Relaxed crystal structures

FePd3Al4 (Im-3m), relaxed in r2SCAN:
{"group": "Im-3m", "cell": {"a": 6.038}, "sites": [["Fe", "2a", 0, 0, 0], ["Pd", "6b", 0, 0.5, 0.5], ["Al", "8c", 0.25, 0.25, 0.25]]}

CoPdGe (Pnma), relaxed in PBEsol:
{"group": "Pnma", "cell": {"a": 5.824, "b": 3.78, "c": 7.083}, "sites": [["Pd", "4c", 0.0343, 0.25, 0.679], ["Co", "4c", 0.1497, 0.25, 0.0609], ["Ge", "4c", 0.7621, 0.25, 0.1238]]}

CoPdBe (I4mm), relaxed in r2SCAN:
{"group": "I4mm", "cell": {"a": 2.69, "c": 9.313}, "sites": [["Be", "2a", 0, 0, 0], ["Co", "2a", 0, 0, 0.6471], ["Pd", "2a", 0, 0, 0.3471]]}

Co2Pd3Be4 (I4/mmm), relaxed in r2SCAN:
{"group": "I4/mmm", "cell": {"a": 2.774, "c": 24.891}, "sites": [["Pd", "2a", 0, 0, 0], ["Pd", "4e", 0, 0, 0.1139], ["Co", "4e", 0, 0, 0.2233], ["Be", "4e", 0, 0, 0.3264], ["Be", "4e", 0, 0, 0.4423]]}

Co2Pd3Zn4 (I4/mmm), relaxed in r2SCAN:
{"group": "I4/mmm", "cell": {"a": 2.923, "c": 27.857}, "sites": [["Pd", "2a", 0, 0, 0], ["Pd", "4e", 0, 0, 0.1167], ["Co", "4e", 0, 0, 0.2288], ["Zn", "4e", 0, 0, 0.3249], ["Zn", "4e", 0, 0, 0.4414]]}

Co3Pd4Be5 (P4/mmm), relaxed in r2SCAN:
{"group": "P4/mmm", "cell": {"a": 2.777, "c": 16.723}, "sites": [["Co", "1a", 0, 0, 0], ["Co", "2h", 0.5, 0.5, 0.0821], ["Be", "2g", 0, 0, 0.1553], ["Pd", "2h", 0.5, 0.5, 0.2448], ["Be", "2g", 0, 0, 0.3284], ["Pd", "2h", 0.5, 0.5, 0.415], ["Be", "1b", 0, 0, 0.5]]}

Co2Pd3Zn4 (P4/nmm), relaxed in r2SCAN:
{"group": "P4/nmm", "origin": 2, "cell": {"a": 2.888, "c": 28.636}, "sites": [["Co", "2c", 0.25, 0.25, 0.0247], ["Co", "2c", 0.25, 0.25, 0.9308], ["Zn", "2c", 0.25, 0.25, 0.1215], ["Pd", "2c", 0.25, 0.25, 0.8204], ["Zn", "2c", 0.25, 0.25, 0.2373], ["Pd", "2c", 0.25, 0.25, 0.7047], ["Zn", "2c", 0.25, 0.25, 0.3537], ["Pd", "2c", 0.25, 0.25, 0.5882], ["Zn", "2c", 0.25, 0.25, 0.4697]]}

Co2Pd3Zn4 (P-3m1), relaxed in r2SCAN:
{"group": "P-3m1", "cell": {"a": 4.197, "c": 7.856}, "sites": [["Pd", "1a", 0, 0, 0], ["Zn", "2d", "1/3", "2/3", 0.1177], ["Pd", "2d", "1/3", "2/3", 0.7789], ["Zn", "2c", 0, 0, 0.3409], ["Co", "2d", "1/3", "2/3", 0.4485]]}
